Relaxed surfaces of Ti5Si3 (P63/mcm)

Miller indices refer to the conventional cell with roughly a = 7.5 Å, c = 5.2 Å. A slab's termination, or an adsorbate's site, needn't be the most stable one. Unless it was free, the lattice is the bulk crystal's, which may come from another functional.

A (0001) slab with Si3Ti3 beyond the crystal's formula (15 Si and 23 Ti atoms), relaxed in r2SCAN:
38
Lattice="7.4446 0 0 -3.7223 6.4472 0 0 0 24.9236" pbc="T T F"
Si 2.866 0 7.35
Si -1.433 2.482 7.35
Si 2.289 3.965 7.35
Ti 5.549 0 7.528
Ti 0.948 1.642 7.528
Ti -2.774 4.805 7.528
Ti 3.722 2.149 8.47
Ti 0 4.298 8.47
Ti 1.845 0 9.928
Si 4.498 0 9.913
Ti -0.923 1.598 9.928
Si 1.474 2.552 9.913
Si -2.249 3.895 9.913
Ti 2.8 4.849 9.928
Ti 3.722 2.149 11.178
Ti 0 4.298 11.178
Si 2.927 0 12.462
Ti 5.584 0 12.462
Ti 0.93 1.611 12.462
Si -1.463 2.535 12.462
Si 2.259 3.913 12.462
Ti -2.792 4.836 12.462
Ti 3.722 2.149 13.745
Ti 0 4.298 13.745
Ti 1.845 0 14.996
Si 4.498 0 15.011
Ti -0.923 1.598 14.996
Si 1.474 2.552 15.011
Si -2.249 3.895 15.011
Ti 2.8 4.849 14.996
Ti 3.722 2.149 16.454
Ti 0 4.298 16.454
Ti 5.549 0 17.396
Ti 0.948 1.642 17.396
Ti -2.774 4.805 17.396
Si 2.866 0 17.574
Si -1.433 2.482 17.574
Si 2.289 3.965 17.574

A (0001) slab with Si3Ti3 beyond the crystal's formula (30 Si and 48 Ti atoms), relaxed in r2SCAN:
78
Lattice="7.4446 0 0 0 12.8944 0 0 0 27.4795" pbc="T T F"
Ti 7.441 8.602 7.408
Si 6.613 6.464 8.54
Si 2.265 8.944 8.532
Si 6.005 10.386 8.538
Si 6.016 2.494 8.629
Si 2.282 3.961 8.632
Si 2.875 12.881 8.633
Ti 5.56 0.013 8.789
Ti 0.953 1.637 8.801
Ti 4.66 4.818 8.8
Ti 1.825 6.452 8.827
Ti 4.674 8.083 8.821
Ti 0.94 11.243 8.819
Ti 3.724 2.148 9.739
Ti -0.001 4.316 9.742
Ti 3.722 10.726 9.742
Ti 7.441 8.597 9.894
Ti 1.851 0.013 11.203
Si 4.497 0 11.167
Ti 6.529 1.594 11.202
Si 1.479 2.561 11.178
Si 5.203 3.889 11.178
Ti 2.814 4.848 11.204
Si 0.789 6.428 11.226
Ti 5.581 6.443 11.163
Ti 2.779 8.063 11.161
Si 5.168 8.99 11.222
Si 1.475 10.37 11.221
Ti 6.506 11.28 11.161
Ti 3.728 2.148 12.451
Ti 7.443 4.281 12.459
Ti 7.441 8.597 12.454
Ti 3.723 10.764 12.459
Si 2.924 0.01 13.74
Ti 0.931 1.615 13.74
Si 5.981 2.524 13.74
Si 2.265 3.911 13.74
Ti 4.659 4.827 13.74
Ti 1.865 6.446 13.74
Si 6.647 6.435 13.74
Ti 4.648 8.053 13.74
Si 2.264 8.987 13.74
Si 5.976 10.365 13.74
Ti 0.927 11.292 13.74
Ti 5.582 12.89 13.74
Ti 3.728 2.148 15.028
Ti 7.443 4.281 15.02
Ti 7.441 8.597 15.025
Ti 3.723 10.764 15.02
Ti 1.851 0.013 16.276
Si 4.497 0 16.312
Ti 6.529 1.594 16.278
Si 1.479 2.561 16.301
Si 5.203 3.889 16.302
Ti 2.814 4.848 16.276
Si 0.789 6.428 16.253
Ti 5.581 6.443 16.316
Ti 2.779 8.063 16.318
Si 5.168 8.99 16.257
Si 1.475 10.37 16.258
Ti 6.506 11.28 16.319
Ti 7.441 8.597 17.586
Ti 3.724 2.148 17.74
Ti -0.001 4.316 17.737
Ti 3.722 10.726 17.737
Ti 5.56 0.013 18.691
Ti 0.953 1.637 18.679
Ti 4.66 4.818 18.679
Ti 1.825 6.452 18.653
Ti 4.674 8.083 18.659
Ti 0.94 11.243 18.66
Si 2.282 3.961 18.848
Si 2.875 12.881 18.846
Si 6.016 2.494 18.851
Si 6.613 6.464 18.939
Si 2.265 8.944 18.948
Si 6.005 10.386 18.941
Ti 7.441 8.602 20.072

A (0001) slab (24 Si and 40 Ti atoms), relaxed in r2SCAN:
64
Lattice="7.4446 0 0 0 12.8944 0 0 0 24.9236" pbc="T T F"
Ti 7.391 4.366 7.394
Ti 7.391 8.528 7.394
Si 1.429 2.527 8.475
Si 0.846 6.447 8.53
Si 1.429 10.367 8.475
Si 5.19 3.938 8.56
Si 5.19 8.956 8.56
Ti 1.878 0 8.725
Si 4.549 0 8.69
Ti 6.497 1.631 8.821
Ti 2.795 4.849 8.847
Ti 5.688 6.447 8.777
Ti 2.795 8.045 8.847
Ti 6.497 11.263 8.821
Ti 3.693 2.187 9.724
Ti 3.693 10.707 9.724
Ti 0.026 4.297 9.886
Ti 0.026 8.598 9.886
Si 2.952 0 11.076
Ti 0.93 1.605 11.146
Ti 0.93 11.289 11.146
Si 5.957 2.534 11.211
Si 2.282 3.893 11.239
Ti 4.656 4.838 11.176
Ti 1.879 6.447 11.172
Si 6.657 6.447 11.232
Ti 4.656 8.056 11.176
Si 2.282 9.001 11.239
Si 5.957 10.36 11.211
Ti 5.585 0 11.266
Ti 3.722 2.083 12.462
Ti 0 4.278 12.462
Ti 0 8.616 12.462
Ti 3.722 10.811 12.462
Ti 1.859 0 13.658
Si 1.488 2.534 13.712
Si 5.162 3.893 13.685
Ti 2.789 4.838 13.747
Si 0.787 6.447 13.692
Ti 2.789 8.056 13.747
Si 5.162 9.001 13.685
Si 1.488 10.36 13.712
Si 4.493 0 13.848
Ti 6.515 1.605 13.777
Ti 5.566 6.447 13.752
Ti 6.515 11.289 13.777
Ti 7.419 4.297 15.038
Ti 7.419 8.598 15.038
Ti 3.752 2.187 15.199
Ti 3.752 10.707 15.199
Ti 0.947 1.631 16.102
Ti 4.65 4.849 16.077
Ti 1.756 6.447 16.147
Ti 4.65 8.045 16.077
Ti 0.947 11.263 16.102
Si 2.896 0 16.234
Ti 5.566 0 16.199
Si 6.016 2.527 16.448
Si 2.254 3.938 16.364
Si 6.598 6.447 16.394
Si 2.254 8.956 16.364
Si 6.016 10.367 16.448
Ti 0.053 4.366 17.529
Ti 0.053 8.528 17.529

A (0001) slab with Ti2 beyond the crystal's formula (24 Si and 42 Ti atoms), relaxed in r2SCAN:
66
Lattice="7.4446 0 0 0 12.8944 0 0 0 24.9236" pbc="T T F"
Ti 7.411 4.333 7.389
Ti 7.425 8.595 7.359
Ti 3.767 10.717 7.392
Si 1.448 2.541 8.504
Si 5.188 3.928 8.541
Si 0.826 6.462 8.498
Si 5.177 8.943 8.534
Si 1.449 10.381 8.473
Si 4.526 12.878 8.539
Ti 1.856 0.005 8.799
Ti 6.512 1.627 8.8
Ti 2.794 4.86 8.821
Ti 5.655 6.439 8.798
Ti 2.766 8.114 8.81
Ti 6.475 11.218 8.792
Ti 3.713 2.154 9.718
Ti 0.017 4.317 9.872
Ti 0.006 8.601 9.867
Ti 3.705 10.726 9.87
Si 2.929 0.014 11.177
Ti 5.576 0.001 11.177
Ti 0.929 1.623 11.158
Si 5.965 2.533 11.19
Si 2.282 3.898 11.204
Ti 4.661 4.833 11.162
Ti 1.863 6.439 11.163
Si 6.648 6.456 11.237
Ti 4.648 8.055 11.182
Si 2.257 8.976 11.242
Si 5.978 10.364 11.225
Ti 0.934 11.282 11.169
Ti 0.009 4.283 12.445
Ti 3.729 2.131 12.462
Ti 7.436 8.612 12.479
Ti 3.716 10.764 12.461
Ti 1.869 -0.001 13.746
Si 1.467 2.53 13.698
Si 5.188 3.919 13.681
Ti 2.797 4.839 13.742
Si 0.796 6.439 13.686
Si 5.163 8.996 13.719
Si 1.48 10.362 13.734
Si 4.516 12.88 13.746
Ti 6.51 1.612 13.754
Ti 5.581 6.455 13.76
Ti 2.784 8.061 13.762
Ti 6.516 11.271 13.765
Ti 3.739 2.168 15.053
Ti 7.438 4.293 15.056
Ti 7.428 8.577 15.051
Ti 3.731 10.74 15.206
Ti 0.97 1.677 16.132
Ti 4.679 4.781 16.114
Ti 1.789 6.456 16.125
Ti 4.65 8.035 16.102
Ti 0.933 11.267 16.123
Ti 5.588 12.889 16.124
Si 2.919 0.016 16.385
Si 2.268 3.952 16.389
Si 6.619 6.432 16.425
Si 2.257 8.966 16.382
Si 5.997 10.354 16.42
Si 5.996 2.513 16.451
Ti 3.678 2.177 17.532
Ti 0.034 8.562 17.534
Ti 0.02 4.3 17.565

A (0001) slab with Ti2 beyond the crystal's formula (12 Si and 22 Ti atoms), relaxed in r2SCAN:
34
Lattice="7.4446 0 0 -3.7223 6.4472 0 0 0 24.9236" pbc="T T F"
Ti 3.722 2.149 7.355
Ti 0 4.298 7.355
Si 4.532 0 8.495
Si 1.456 2.522 8.495
Si -2.266 3.925 8.495
Ti 1.903 0 8.794
Ti -0.952 1.648 8.794
Ti 2.771 4.799 8.794
Ti 3.722 2.149 9.85
Ti 0 4.298 9.85
Si 2.921 0 11.22
Ti 5.579 0 11.164
Ti 0.933 1.615 11.164
Si -1.46 2.53 11.22
Si 2.262 3.918 11.22
Ti -2.79 4.832 11.164
Ti 3.722 2.149 12.462
Ti 0 4.298 12.462
Si 4.524 0 13.704
Si 1.46 2.53 13.704
Si -2.262 3.918 13.704
Ti 1.865 0 13.759
Ti -0.933 1.615 13.759
Ti 2.79 4.832 13.759
Ti 3.722 2.149 15.074
Ti 0 4.298 15.074
Ti 5.541 0 16.129
Ti 0.952 1.648 16.129
Ti -2.771 4.799 16.129
Si 2.913 0 16.429
Si -1.456 2.522 16.429
Si 2.266 3.925 16.429
Ti 3.722 2.149 17.569
Ti 0 4.298 17.569
